Relaxed structures: amorphous SiO2/HfO2 with an oxide layer of 75% Ac and 25% Be

Each slab has the added oxide between SiO2 below and HfO2 above. Learned potentials melted, quenched and relaxed it. DFT then relaxed only its middle, for up to 12 steps.

A slab (Ac6Be2Hf24O107Si24), relaxed in r2SCAN:
163
Lattice="10.5 0 0 0 10.5 0 0 0 29" pbc="T T F"
O 4.016 4.548 5.132
O 9.2 5.596 5.204
O 5.059 8.904 5.212
O 6.581 5.103 5.338
O 1.372 5.433 5.251
O 3.246 7.139 5.311
O 7.426 7.683 5.377
O 7.062 10.428 5.45
O 5.934 2.507 5.495
O 8.515 2.015 5.599
O 2.529 9.743 5.59
Si 2.9 5.617 5.719
O 0.161 3.307 5.771
Si 5.436 4.038 5.803
Si 7.759 6.128 5.786
O 0.315 0.647 5.902
Si 0.003 4.905 5.925
Si 3.629 8.592 5.883
Si 6.535 8.962 5.879
Si 7.073 1.446 6.029
Si 9.963 1.967 6.301
Si 1.467 10.311 6.675
O 2.956 5.472 7.344
O 5.168 4.098 7.418
O 7.894 6.068 7.397
O 0.84 8.974 7.393
O 10.377 5.223 7.524
O 3.792 8.636 7.519
O 6.391 8.9 7.518
O 7.075 1.338 7.648
O 2.117 0.875 7.748
O 9.82 1.981 7.921
O 5.305 6.587 7.878
Si 4.356 5.309 8.143
O 4.625 1.343 8.227
Si 5.158 8.145 8.26
Si 9.157 5.873 8.377
O 9.638 7.396 8.838
Si 10.424 8.83 8.768
Si 3.154 1.187 8.928
Si 6.141 1.622 8.945
O 9.428 10.126 8.953
Si 8.777 1.126 9.058
O 6.497 3.115 9.561
O 3.894 4.964 9.622
O 8.602 4.95 9.576
O 2.868 2.533 9.735
O 7.184 0.667 9.781
O 5.279 8.255 9.875
O 0.934 8.908 10.018
O 3.138 10.452 9.964
O 8.963 2.343 10.178
Si 7.933 3.619 10.276
Si 2.891 3.989 10.455
Si 2.216 9.435 10.82
O 1.432 4.412 10.872
O 3.106 8.168 11.241
Si 4.679 7.899 11.375
O 4.831 6.281 11.688
O 7.68 4.074 11.788
O 3.706 3.861 11.918
O 1.792 10.179 12.186
O 5.48 8.517 12.619
Si 4.195 5.188 12.768
Ac 7.323 6.562 12.823
O 8.161 0.469 13.037
Ac 1.154 3.625 13.15
O 0.991 7.809 13.303
Si 1.359 9.35 13.533
Ac 7.262 2.554 13.693
O 5.487 4.838 13.652
O 2.943 5.672 13.664
O 8.737 8.384 13.84
Si 8.959 10.002 13.986
O 0.098 10.298 14.036
O 5.03 1.396 14.349
O 9.658 2.856 14.5
O 7.897 5.088 14.521
O 2.319 2.089 14.716
O 0.45 5.381 14.677
O 2.534 9.201 14.651
Hf 1.776 6.954 15.008
Ac 4.92 9.331 15.145
Si 3.843 1.976 15.297
O 6.735 7.537 15.414
O 8.556 10.19 15.591
Hf 9.416 4.559 15.723
O 0.241 8.033 15.955
Hf 8.6 8.067 15.96
O 4.203 3.332 16.112
Ac 5.841 5.186 16.093
O 3.722 7.134 16.086
Ac 0.261 1.216 16.35
O 3.828 0.9 16.583
O 7.754 3.317 16.639
O 0.212 3.577 16.912
O 9.09 6.275 16.912
Be 1.437 4.456 17.065
O 1.545 6.012 17.069
O 5.049 8.927 17.811
O 9.046 8.745 17.926
Hf 0.233 7.403 17.985
O 2.39 3.786 18.055
Hf 3.78 7.402 18.093
Hf 3.594 2.162 18.188
O 1.999 8.522 18.163
O 5.497 6.139 18.302
O 1.748 1.025 18.391
Hf 7.535 2.429 18.386
O 9.2 1.213 18.482
O 5.509 3.188 18.463
O 6.825 0.641 18.973
O 0.369 6.201 19.542
Hf 8.796 9.972 19.475
O 3.965 0.693 19.555
O 3.399 5.971 19.596
Hf 5.462 9.803 19.571
Hf 2.116 9.99 19.578
Hf 1.724 4.775 19.711
Hf 5.09 4.766 19.671
O 7.685 3.722 19.935
O 0.18 9.225 19.997
O 3.735 8.669 20.109
O 3.596 3.461 20.179
O 0.053 3.603 20.176
O 7.213 8.834 20.156
Be 9.143 4.218 20.301
O 1.966 4.727 21.76
O 5.468 4.728 21.759
O 8.966 4.727 21.758
O 1.965 9.979 21.771
O 5.468 9.978 21.769
O 8.964 9.978 21.774
O 1.966 2.198 21.959
O 5.463 2.199 21.96
O 8.964 2.199 21.96
O 1.966 7.453 21.964
O 5.465 7.452 21.963
O 8.966 7.452 21.964
Hf 0.216 3.313 22.241
Hf 3.715 3.312 22.243
Hf 7.214 3.314 22.241
Hf 0.216 8.566 22.256
Hf 3.716 8.565 22.254
Hf 7.215 8.566 22.255
Hf 1.965 5.974 23.346
Hf 5.465 5.974 23.346
Hf 8.965 5.973 23.346
Hf 1.965 0.729 23.354
Hf 5.465 0.727 23.353
Hf 8.964 0.731 23.355
O 0.215 4.678 23.716
O 3.716 4.678 23.716
O 7.218 4.679 23.716
O 0.216 9.933 23.731
O 3.719 9.931 23.728
O 7.213 9.932 23.73
O 0.215 1.875 23.77
O 3.713 1.873 23.774
O 7.213 1.875 23.772
O 0.215 7.119 23.775
O 3.714 7.119 23.776
O 7.213 7.119 23.774

A slab (Ac6Be2Hf24O107Si24), relaxed in r2SCAN:
163
Lattice="10.5 0 0 0 10.5 0 0 0 29" pbc="T T F"
O 6.726 3.791 5.04
O 4.233 2.712 5.11
O 1.91 1.123 5.499
O 9.252 4.657 5.536
Si 5.255 3.833 5.725
O 4.84 5.424 5.704
O 0.233 6.815 5.853
O 0.331 9.541 5.875
Si 3.357 1.663 6.026
Si 7.985 3.82 6.068
O 4.16 0.255 6.254
O 8.543 8.26 6.328
O 8.288 2.269 6.386
Si 10.364 5.351 6.491
Si 10.164 8.204 6.488
Si 1.011 0.326 6.601
O 1.026 4.237 6.634
O 6.202 9.382 6.728
O 4.175 7.852 6.86
Si 4.406 6.244 7.069
Si 4.647 9.438 7.107
O 10.489 1.35 7.306
O 2.946 2.609 7.307
O 5.408 3.419 7.322
Si 7.622 9.087 7.381
O 7.623 4.59 7.458
O 3.037 5.492 7.46
Si 8.918 1.454 7.624
Si 2.288 4.052 7.635
O 8.337 10.475 7.718
O 1.908 10.267 7.825
O 9.9 5.67 8.023
O 10.433 8.205 8.102
Si 6.268 4.406 8.311
O 5.475 5.844 8.278
O 4.267 9.809 8.648
O 7.386 8.302 8.767
O 8.599 2.178 9.022
Si 10.288 6.881 9.029
O 1.961 3.912 9.221
Si 2.717 9.971 9.181
O 6.661 3.805 9.729
O 1.137 6.412 9.805
O 2.369 8.685 9.994
O 2.366 0.75 10.206
Si 7.551 2.463 10.246
O 9.168 7.03 10.164
Si 7.752 7.82 10.272
Si 1.441 4.921 10.404
O 6.378 1.52 10.711
O 6.655 6.798 10.875
O 10.34 10.225 10.927
O 10.499 4.418 10.95
Ac 4.26 2.724 11.151
O 8.027 9.051 11.289
Si 1.19 0.525 11.389
O 8.562 2.746 11.532
O 2.551 5.068 11.521
O 0.744 2.064 11.77
Si 10.095 3.216 11.946
O 5.337 4.601 11.881
Ac 2.661 7.611 11.997
Si 9.365 9.539 12.089
Si 6.187 5.89 12.182
O 1.833 10.217 12.606
O 5.122 6.96 12.94
O 10.125 8.309 12.869
O 9.128 0.174 13.238
O 4.389 1.589 13.158
O 7.396 5.586 13.184
O 4.482 9.355 13.389
O 9.909 3.703 13.472
Si 5.481 8.181 13.943
O 7 8.678 14.046
Si 4.38 0.345 14.14
Ac 9.28 6.348 14.196
Ac 8.146 2.052 14.31
O 2.243 7.647 14.341
Ac 0.757 9.924 14.797
O 3.091 0.298 15.149
O 5.729 0.403 15.123
O 1.073 5.357 15.072
O 0.072 1.792 15.237
O 5.234 7.825 15.534
Si 1.867 6.696 15.577
Hf 0.5 3.542 15.913
O 8.6 8.036 16.032
Hf 7.022 9.393 15.988
O 9.146 4.38 16.083
O 8.277 0.424 16.225
O 3.221 6.099 16.327
Be 4.654 6.708 16.387
O 0.834 7.711 16.381
O 2.177 3.429 17.195
Ac 3.9 0.824 17.359
O 5.348 5.976 17.574
O 5.738 9.702 17.572
Hf 9.633 7.894 17.706
O 0.094 9.947 17.684
O 7.759 2.729 17.784
O 10.263 2.74 17.823
O 4.916 3.019 17.817
O 0.02 5.904 17.869
Hf 3.692 4.644 18.04
Hf 8.982 0.967 18.081
Hf 8.922 4.506 18.159
O 8.098 6.52 18.382
O 8.216 9.315 18.494
O 2.954 9.203 18.689
O 3.011 6.622 18.888
Be 3.753 7.959 19.003
O 2.259 1.164 19.132
Hf 6.333 2.737 19.275
Hf 1.143 2.759 19.309
Hf 6.343 6.116 19.323
Hf 1.227 9.91 19.349
Hf 6.469 9.854 19.404
O 7.595 1.04 19.546
Hf 1.191 6.073 19.46
O 2.349 4.343 19.58
O 7.469 4.43 19.602
O 0.213 7.975 19.687
O 5.132 0.944 19.777
O 10.305 1.011 19.835
O 4.997 4.574 19.821
O 5.216 7.969 19.756
O 10.261 4.426 19.868
O 1.019 2.735 21.491
O 6.269 2.738 21.49
O 1.017 6.225 21.492
O 6.268 6.228 21.492
O 1.015 9.726 21.488
O 6.265 9.731 21.486
O 3.741 2.728 21.69
O 8.99 2.729 21.684
O 3.739 6.226 21.691
O 8.989 6.228 21.688
O 3.737 9.724 21.684
O 8.988 9.729 21.678
Hf 4.851 0.976 21.972
Hf 10.103 0.979 21.97
Hf 4.856 4.478 21.978
Hf 10.105 4.479 21.974
Hf 4.851 7.976 21.974
Hf 10.102 7.978 21.971
Hf 2.267 2.725 23.078
Hf 7.517 2.727 23.074
Hf 2.265 6.223 23.079
Hf 7.517 6.228 23.077
Hf 2.264 9.722 23.075
Hf 7.516 9.728 23.07
O 0.969 0.979 23.444
O 6.22 0.982 23.443
O 0.968 7.975 23.447
O 6.221 7.982 23.445
O 3.409 0.97 23.497
O 8.661 0.976 23.495
O 0.972 4.478 23.452
O 3.415 4.474 23.504
O 6.223 4.481 23.453
O 8.665 4.476 23.498
O 3.41 7.975 23.502
O 8.661 7.981 23.496

A slab (Ac6Be2Hf24O107Si24), relaxed in r2SCAN:
163
Lattice="10.5 0 0 0 10.5 0 0 0 30" pbc="T T F"
O 2.177 1.953 5.378
O 4.917 3.121 5.64
O 10.025 1.533 5.796
O 7.594 2.522 5.892
O 1.139 9.95 5.898
O 7.888 10.375 6.025
Si 1.027 1.058 6.156
Si 3.613 2.255 6.151
O 4.228 0.771 6.325
Si 8.544 1.323 6.441
O 7.317 7.693 6.422
Si 6.32 3.353 6.477
O 6.665 4.953 6.484
O 0.892 7.412 6.637
O 9.104 5.886 6.758
O 3.289 8.769 6.776
Si 1.653 8.799 6.945
O 0.946 4.78 6.979
Si 7.343 9.203 7.025
Si 7.544 6.204 7.065
Si 0.102 6.146 7.286
Si 4.272 9.977 7.295
O 5.803 9.532 7.417
O 3.107 3.1 7.451
O 1.308 1.248 7.762
O 6.145 2.661 7.955
Si 2.081 4.221 7.986
O 8.712 1.345 8.085
O 3.034 5.487 8.342
O 8.376 9.32 8.305
O 1.35 9.315 8.487
O 7.179 6.339 8.644
O 3.615 0.023 8.68
Si 2.012 0.276 8.873
O 10.498 6.438 8.866
Si 8.544 0.18 9.209
O 5.086 4.419 9.424
Si 5.995 3.099 9.495
O 1.487 3.805 9.502
Si 3.986 5.538 9.626
O 4.751 6.949 9.693
Si 6.383 6.976 9.896
O 7.242 0.429 10.125
O 7.396 3.602 10.194
O 9.751 10.446 10.237
Si 10.466 7.015 10.384
O 6.668 8.458 10.365
O 1.712 0.403 10.454
O 5.274 2.087 10.52
O 0.923 8.311 10.739
O 9.033 7.358 10.897
Si 1.587 4.534 10.973
O 3.129 5.194 10.997
Si 0.545 9.873 11
O 0.603 5.765 11.207
O 6.66 6.009 11.166
Si 6.621 9.854 11.201
Si 7.164 4.503 11.529
O 5.167 10.107 11.777
Si 5.398 2.226 12.15
O 1.42 3.663 12.332
O 5.821 3.895 12.29
O 7.63 9.664 12.495
O 8.3 4.67 12.613
O 0.464 9.952 12.609
O 3.992 2.18 12.882
O 6.7 1.683 12.954
Ac 8.127 7.247 13.057
Ac 3.806 8.886 13.404
Ac 3.901 4.964 13.727
O 0.205 1.771 13.776
O 5.518 6.896 13.824
Si 0.917 3.236 13.858
Si 0.698 0.245 14.015
Hf 7.061 0.078 14.277
O 2.566 6.923 14.346
O 2.269 0.198 14.374
O 5.135 0.185 14.644
O 10.482 4.247 14.694
O 2.272 3.172 14.761
Ac 7.528 3.625 14.779
Hf 3.81 1.667 14.94
O 9.914 7.351 14.855
O 7.136 8.739 15.047
O 10.262 9.966 15.121
O 5.014 3.263 15.241
O 8.205 1.32 15.354
O 7.64 6.03 15.535
Be 8.83 6.876 15.879
Hf 5.932 7.289 15.855
O 4.228 8.459 15.909
Si 10.332 8.529 15.924
Be 0.53 4.131 16.187
O 4.367 5.811 16.21
Hf 2.804 7.143 16.312
O 1.24 8.411 16.651
O 3.488 1.523 16.893
O 10.277 3.053 17.012
O 9.118 8 16.969
O 7.414 3.183 17.216
O 1.448 4.921 17.231
Hf 8.802 1.579 17.299
Ac 3.764 3.783 17.716
O 7.296 0.386 17.805
O 6.567 7.366 17.866
O 10.182 0.281 18.094
O 3.263 7.599 18.352
O 9.018 5.32 18.487
O 5.548 4.94 18.741
Ac 3.334 10.47 18.655
Hf 0.273 3.886 18.856
Hf 7.4 4.198 18.877
Hf 8.481 7.306 18.873
O 1.831 2.652 19.306
O 8.976 2.665 19.309
O 10.374 7.801 19.321
O 5.4 1.649 19.512
Hf 5.266 6.976 19.509
Hf 6.654 10.468 19.536
O 5.244 9.074 19.551
Hf 10.238 9.834 19.737
Hf 1.829 7.284 19.783
O 8.254 9.174 19.758
O 1.696 9.331 19.925
O 0.777 5.528 20.035
O 7.173 6.205 20.121
O 3.573 6.064 20.173
O 7.137 3.557 20.898
O 3.714 3.558 20.992
O 0.144 3.43 21.115
O 10.458 0.835 21.156
O 3.558 1.03 21.245
O 7.291 0.987 21.232
Hf 5.331 2.464 21.407
Hf 2.014 2.573 21.428
Hf 8.903 2.517 21.498
O 1.909 6.957 21.861
O 5.411 6.956 21.856
O 8.924 6.953 21.86
Hf 0.181 5.42 22.06
Hf 3.681 5.423 22.058
Hf 7.186 5.42 22.058
O 1.914 9.527 22.538
O 5.42 9.529 22.526
O 8.914 9.524 22.541
O 1.93 4.434 22.557
O 5.431 4.437 22.555
O 8.93 4.43 22.565
Hf 0.16 0.126 23.085
Hf 3.661 0.129 23.075
Hf 7.163 0.128 23.087
O 1.92 1.464 23.24
O 5.419 1.464 23.242
O 8.921 1.46 23.258
Hf 1.917 7.859 23.667
Hf 5.418 7.864 23.661
Hf 8.92 7.856 23.668
O 0.171 6.605 23.805
O 3.671 6.609 23.799
O 7.171 6.611 23.796
O 0.166 9.046 24.387
O 7.16 9.049 24.387
O 3.673 9.05 24.378

A slab (Ac6Be2Hf24O107Si24), relaxed in r2SCAN:
163
Lattice="10.5 0 0 0 10.5 0 0 0 29" pbc="T T F"
O 7.251 0.693 5.121
O 4.544 0.043 5.204
O 0.292 7.362 5.151
O 9.718 9.804 5.236
O 3.735 7.748 5.346
O 1.915 9.595 5.276
O 5.562 2.706 5.594
O 0.119 4.393 5.569
Si 0.486 8.895 5.721
Si 3.477 9.357 5.726
Si 5.759 1.071 5.758
Si 8.717 0.44 5.852
O 9.642 1.796 5.851
O 4.323 5.068 5.851
Si 0.344 5.976 6.048
Si 3.5 6.407 6.308
Si 5.507 4.121 6.466
O 1.92 6.02 6.525
Si 10.071 3.192 6.563
O 6.832 5.11 6.598
O 9.479 6.137 6.977
O 8.721 3.647 7.328
O 8.28 10.356 7.324
O 5.866 0.78 7.354
O 0.529 8.757 7.355
O 3.595 9.379 7.355
Si 8.234 5.179 7.465
O 4.152 6.838 7.735
O 6.113 8.684 7.74
O 0.654 3.058 7.779
O 5.189 3.599 7.974
Si 6.819 10.139 8.007
Si 4.563 8.34 8.159
O 0.574 0.648 8.351
Si 0.458 9.596 8.727
Si 0.494 2.091 9.039
O 7.91 5.475 9.024
O 6.871 2.488 9.41
Si 5.341 3.014 9.441
O 9.48 2.095 9.538
O 1.718 8.987 9.582
O 6.824 10.312 9.616
O 4.274 1.814 9.746
O 4.336 8.534 9.748
O 9.705 9.366 9.671
O 1.457 2.554 10.243
Si 8.168 2.439 10.306
Si 8.244 5.431 10.619
Si 2.966 8.847 10.551
O 5.224 4.076 10.651
O 8.415 3.834 11.106
O 9.505 6.259 11.06
Si 6.85 0.034 11.227
Si 3.995 1.16 11.22
O 3.09 10.297 11.292
O 2.396 4.824 11.412
O 7.948 1.306 11.472
O 6.932 5.883 11.466
O 2.646 7.622 11.587
Si 1.908 3.263 11.654
O 5.447 0.687 11.756
Ac 9.584 8.453 11.788
Si 5.722 4.908 11.974
O 7.406 9.304 12.034
O 3.225 2.308 12.113
Si 2.935 6.125 12.252
O 4.534 5.929 12.402
O 0.804 3.265 12.801
O 6.161 3.959 13.204
Ac 8.454 2.714 13.601
O 2.282 6.221 13.718
O 10.108 8.28 14.266
O 6.609 1.154 14.385
O 9.136 5.191 14.876
Ac 1.331 4.329 15.063
O 9.047 0.441 15.175
O 10.307 2.6 15.244
Ac 2.107 8.32 15.286
Ac 5.147 2.825 15.378
O 1.152 0.255 15.53
Hf 9.163 7.235 15.554
O 7.243 8.512 15.565
Hf 7.238 0.027 15.835
Si 10.333 1.127 15.893
O 7.532 3.322 15.894
Be 2.494 0.849 16.037
O 0.521 6.514 16.018
O 3.634 10.274 16.128
O 2.79 2.349 16.236
Si 8.294 4.666 16.204
O 4.167 6.85 16.23
O 7.313 5.975 16.32
Hf 5.965 7.374 16.723
O 5.937 1.084 16.987
O 10.12 1.337 17.466
O 9.297 4.724 17.511
O 4.915 4.24 17.554
O 9.347 7.569 17.608
O 1.922 4.91 17.655
O 1.962 7.788 17.72
O 8.252 9.96 17.854
Hf 4.311 0.315 18
O 5.631 9.143 18.013
Hf 3.659 5.85 18.141
Hf 0.451 6.342 18.113
O 2.243 0.234 18.346
O 5.57 6.574 18.477
Be 7.017 9.608 18.773
O 7.531 2.652 18.927
Ac 1.916 2.748 19.038
Hf 8.898 1.128 19.053
O 4.368 1.983 19.163
Hf 5.57 3.588 19.333
Hf 9.165 8.614 19.427
Hf 1.98 8.998 19.383
Hf 8.887 4.122 19.488
O 7.267 8.119 19.584
O 10.121 2.531 19.727
O 3.377 7.288 19.668
O 0.381 7.663 19.715
O 0.103 5.151 19.817
Hf 5.21 8.055 19.824
O 3.849 4.705 19.858
O 3.935 9.776 19.867
O 10.437 10.222 19.851
O 7.302 0.083 19.977
O 7.132 4.966 19.993
O 1.953 3.777 21.583
O 5.452 3.775 21.581
O 8.95 3.778 21.584
O 1.954 9.028 21.58
O 5.451 9.024 21.582
O 8.95 9.027 21.579
O 1.953 1.054 21.776
O 5.452 1.051 21.776
O 8.951 1.053 21.775
O 1.951 6.303 21.774
O 5.452 6.3 21.776
O 8.951 6.302 21.775
Hf 0.2 5.188 22.067
Hf 3.7 5.186 22.064
Hf 7.2 5.186 22.067
Hf 0.201 10.44 22.063
Hf 3.701 10.437 22.067
Hf 7.201 10.437 22.066
Hf 1.953 2.523 23.167
Hf 5.452 2.522 23.165
Hf 8.952 2.522 23.166
Hf 1.952 7.773 23.163
Hf 5.452 7.77 23.165
Hf 8.952 7.773 23.163
O 0.201 3.816 23.539
O 3.702 3.814 23.538
O 7.199 3.813 23.539
O 0.201 9.066 23.532
O 3.701 9.063 23.539
O 7.202 9.064 23.538
O 0.201 1.374 23.591
O 3.702 1.373 23.593
O 7.202 1.372 23.592
O 0.201 6.625 23.59
O 3.7 6.622 23.589
O 7.202 6.622 23.591

A slab (Ac6Be2Hf24O107Si24), relaxed in r2SCAN:
163
Lattice="10.5 0 0 0 10.5 0 0 0 29" pbc="T T F"
O 6.674 5.241 5.188
O 9.338 4.465 5.328
O 5.724 2.921 5.432
O 8.583 6.984 5.417
O 5.652 0.36 5.561
O 3.814 4.537 5.643
O 0.932 2.723 5.704
O 0.122 8.522 5.659
O 7.84 9.416 5.655
Si 8.158 5.497 5.817
O 5.369 8.294 5.808
O 1.144 0.239 5.902
Si 5.435 4.437 5.886
O 3.397 1.702 5.995
O 3.029 6.829 6.024
Si 9.041 8.372 6.073
Si 5.002 1.686 6.178
Si 6.322 9.556 6.221
Si 0.051 3.935 6.282
Si 1.845 1.586 6.404
O 1.177 5.092 6.504
O 2.973 9.179 6.549
Si 1.333 9.261 6.506
Si 2.759 5.348 6.605
Si 4.019 7.942 6.639
O 5.596 4.886 7.449
O 8.157 5.403 7.445
O 5.412 1.902 7.723
O 9.838 3.473 7.677
O 8.956 8.503 7.695
O 6.14 9.698 7.839
O 1.737 1.59 8.024
O 4.577 7.365 8.076
O 0.969 8.95 8.063
O 3.217 5.222 8.188
Si 8.679 4.283 8.495
Si 4.744 5.787 8.502
Si 9.995 9.21 8.708
O 9.903 0.354 8.757
O 7.448 3.324 8.953
Si 6.174 2.283 9.098
Si 0.677 1.271 9.248
Si 6.383 9.897 9.451
O 6.872 0.923 9.64
O 9.358 4.888 9.801
O 0.43 2.698 10.012
O 5.063 5.635 10.041
O 5.108 2.897 10.069
O 9.933 8.457 10.124
O 7.461 8.937 10.138
O 5.019 9.691 10.338
O 1.385 0.336 10.366
Si 10.225 3.952 10.85
Ac 3.127 4.051 10.77
Si 8.623 8.317 11.119
O 0.87 4.817 11.513
O 8.222 6.865 11.612
Ac 6.899 4.924 11.748
O 9.101 3.408 11.847
Si 1.943 0.223 11.864
Si 4.618 9.517 11.895
O 2.853 1.62 12.017
O 2.99 9.496 11.982
O 8.982 9.315 12.367
O 5.079 3.16 12.598
O 5.266 8.229 12.598
O 5.027 0.366 12.805
Si 4.259 1.816 12.898
O 0.786 0.057 13.011
O 3.139 4.838 12.985
Be 9.232 3.506 13.377
Si 10.165 9.326 13.498
O 0.401 7.933 13.684
O 7.843 3.859 13.891
O 5.641 5.923 13.904
Ac 1.213 5.697 14.009
Si 5.143 7.484 14.09
O 10.481 3.497 14.22
O 3.754 2.11 14.398
O 3.553 7.372 14.41
Hf 4.382 4.26 14.47
O 9.549 9.902 14.897
O 5.948 8.428 15.169
O 5.878 3.451 15.545
Si 7.468 3.682 15.466
Ac 0.158 1.564 15.581
Be 2.82 7.833 15.634
Ac 4.634 0.339 15.838
O 3.015 4.699 15.815
O 8.187 2.31 16.049
O 7.975 5.06 16.211
O 3.03 9.18 16.29
O 2.303 1.481 16.639
O 2.069 6.955 16.651
Ac 7.993 8.836 16.697
O 6.593 0.311 17.463
O 9.408 0.293 17.766
Hf 2.987 5.367 17.756
O 4.37 6.935 17.92
O 9.26 6.976 17.929
O 9.542 3.401 17.995
O 4.235 3.534 17.986
Hf 7.931 1.78 18.125
O 3.917 0.084 18.241
O 6.977 3.548 18.185
Hf 8.346 5.105 18.156
Hf 2.859 8.451 18.167
Hf 2.876 2.039 18.399
O 1.759 3.894 18.541
O 1.075 9.075 18.82
O 1.889 6.658 19.082
O 6.523 8.691 19.067
O 6.851 5.639 19.428
Hf 10.376 0.013 19.526
O 1.256 1.543 19.509
Hf 0.029 7.207 19.488
Hf 5.508 10.424 19.455
Hf 0.178 3.352 19.6
Hf 5.485 3.559 19.551
Hf 5.466 7.042 19.605
O 6.596 1.617 19.691
O 9.706 5.259 19.923
O 9.249 1.783 20.003
O 4.239 5.248 20.009
O 4.051 8.699 20
O 4.131 1.912 20.065
O 9.373 8.822 20.094
O 0.056 0.035 21.681
O 5.304 0.027 21.676
O 0.05 3.544 21.678
O 5.299 3.53 21.671
O 0.058 7.049 21.688
O 5.306 7.025 21.679
O 2.775 0.033 21.873
O 8.025 0.034 21.877
O 2.769 3.533 21.864
O 8.022 3.539 21.871
O 2.776 7.036 21.876
O 8.028 7.038 21.883
Hf 3.886 1.784 22.153
Hf 9.135 1.788 22.158
Hf 3.889 5.282 22.154
Hf 9.14 5.288 22.167
Hf 3.891 8.784 22.16
Hf 9.144 8.788 22.172
Hf 1.302 0.037 23.266
Hf 6.551 0.031 23.264
Hf 1.302 3.537 23.261
Hf 6.547 3.532 23.259
Hf 1.307 7.038 23.271
Hf 6.553 7.031 23.268
O 0.001 1.796 23.632
O 5.25 1.783 23.63
O 0.009 5.292 23.641
O 5.254 5.276 23.633
O 5.256 8.78 23.637
O 2.445 1.787 23.683
O 7.692 1.784 23.683
O 2.451 5.282 23.682
O 7.697 5.281 23.692
O 0.007 8.796 23.652
O 2.451 8.788 23.688
O 7.697 8.785 23.694

A slab (Ac6Be2Hf24O107Si24), relaxed in r2SCAN:
163
Lattice="10.5 0 0 0 10.5 0 0 0 29" pbc="T T F"
O 9.456 5.36 5.162
O 6.75 5.894 5.183
O 4.896 7.964 5.157
O 4.37 0.25 5.458
O 1.628 4.806 5.544
O 0.571 7.324 5.458
O 4.18 5.397 5.615
O 2.514 9.02 5.559
Si 5.356 6.507 5.776
O 6.089 2.103 5.924
O 3.513 2.834 5.903
Si 0.357 5.767 5.897
Si 4.083 9.208 5.882
O 0.042 10.028 5.912
Si 8.049 5.33 5.988
Si 1.043 8.726 6.118
Si 3.06 4.377 6.216
Si 4.574 1.642 6.276
O 7.927 3.803 6.497
O 8.487 1.21 6.693
Si 7.349 2.369 6.905
Si 9.803 0.37 7.116
O 8.207 6.273 7.309
O 5.62 6.753 7.359
O 0.142 5.611 7.518
O 4.476 9.098 7.463
O 1.114 8.47 7.71
O 0.369 1.413 7.82
O 2.906 4.525 7.84
O 4.504 1.344 7.88
O 9.441 9.755 8.244
Si 4.758 7.742 8.296
O 6.78 2.412 8.441
Si 9.351 6.058 8.423
O 3.315 7.041 8.463
Si 0.017 8.71 8.868
Si 5.457 1.717 9.12
Si 2.941 5.588 9.059
O 9.637 7.435 9.21
Si 0.223 1.896 9.397
O 0.597 3.444 9.639
O 9.157 5.058 9.693
O 5.413 8.245 9.688
O 1.594 5.831 9.839
O 9.285 1.446 9.915
O 3.297 9.922 9.877
O 5.76 0.344 10.031
O 4.213 5.177 10.02
O 0.691 9.25 10.216
O 1.47 1.233 10.26
O 5.013 2.705 10.315
Si 4.787 9.559 10.396
Si 1.897 10.259 10.581
Si 10.315 4.411 10.701
Si 4.86 4.164 11.072
Be 1.584 6.293 11.297
O 6.426 4.523 11.46
Ac 7.856 1.91 11.659
O 9.583 3.408 11.771
O 2.623 7.289 11.789
O 0.569 5.287 11.892
O 4.523 9.2 11.97
O 1.933 9.856 12.201
O 3.892 4.023 12.355
Be 0.178 9.48 12.396
O 8.242 6.447 12.522
Si 3.018 8.58 12.581
O 10.38 8.053 12.662
O 9.822 0.217 12.777
Si 7.147 5.252 12.794
Si 9.266 7.297 13.538
O 5.958 5.918 13.641
O 5.112 2.272 13.72
O 7.807 4.042 13.663
O 7.134 0.538 13.843
Si 3.728 3.191 13.772
O 2.344 2.4 13.878
Ac 0.12 3.89 14.036
O 3.224 8.542 14.138
Ac 5.848 8.339 14.213
O 8.363 8.491 14.285
Hf 9.126 0.048 14.583
Si 5.873 1.189 14.706
O 9.857 6.289 14.677
O 3.839 4.177 15.095
O 4.884 10.492 15.072
O 9.656 1.877 15.334
O 0.036 9.592 15.491
Ac 2.383 10.47 15.656
Ac 6.487 4.618 15.792
O 6.504 2.008 15.925
O 6.205 7.117 16.129
O 1.163 3.463 16.482
Hf 2.933 4.253 16.984
Ac 10.152 7.623 16.991
O 2.098 8.478 16.97
Hf 9.997 2.244 17.369
O 8.122 3.377 17.533
O 1.01 0.906 17.63
O 4.971 3.49 17.583
O 1.685 5.878 17.651
O 8.067 5.921 17.698
O 4.806 0.791 17.789
O 8.39 0.869 17.773
O 4.444 5.887 17.78
Hf 6.458 1.961 18.02
Hf 6.5 7.269 18.047
O 7.818 8.671 18.183
Hf 3.124 7.473 18.318
O 4.935 8.471 18.493
O 10.203 3.629 18.944
O 2.849 3.809 18.964
O 10.255 9.078 18.992
Hf 8.329 4.652 19.213
Hf 4.829 4.596 19.389
Hf 8.509 10.147 19.351
Hf 4.508 10.263 19.404
Hf 1.224 10.418 19.386
Hf 1.159 4.946 19.461
O 2.741 9.028 19.526
O 6.547 3.462 19.558
O 6.517 0.614 19.759
O 9.953 6.037 19.814
O 6.383 6.067 19.776
O 2.966 0.996 19.926
O 9.998 0.977 19.928
O 2.904 6.204 19.942
O 8.218 4.949 21.522
O 1.217 4.952 21.518
O 4.724 4.953 21.52
O 1.217 10.202 21.518
O 4.727 10.202 21.519
O 8.218 10.2 21.522
O 1.216 2.225 21.711
O 4.719 2.227 21.713
O 8.216 2.225 21.719
O 1.219 7.476 21.71
O 4.721 7.477 21.714
O 8.219 7.475 21.716
Hf 2.969 1.113 22.002
Hf 6.468 1.109 22.007
Hf 9.966 1.11 22.005
Hf 2.97 6.362 22.002
Hf 6.47 6.36 22.006
Hf 9.968 6.361 22.004
Hf 1.218 3.696 23.1
Hf 4.719 3.696 23.102
Hf 8.218 3.696 23.105
Hf 1.22 8.946 23.101
Hf 4.722 8.946 23.103
Hf 8.221 8.945 23.105
O 2.967 2.549 23.526
O 6.466 2.546 23.532
O 9.969 2.548 23.529
O 2.968 4.989 23.472
O 6.468 4.986 23.479
O 9.967 4.988 23.476
O 2.97 7.799 23.527
O 6.47 7.795 23.532
O 9.972 7.798 23.528
O 2.97 10.239 23.471
O 6.469 10.236 23.481
O 9.969 10.238 23.477
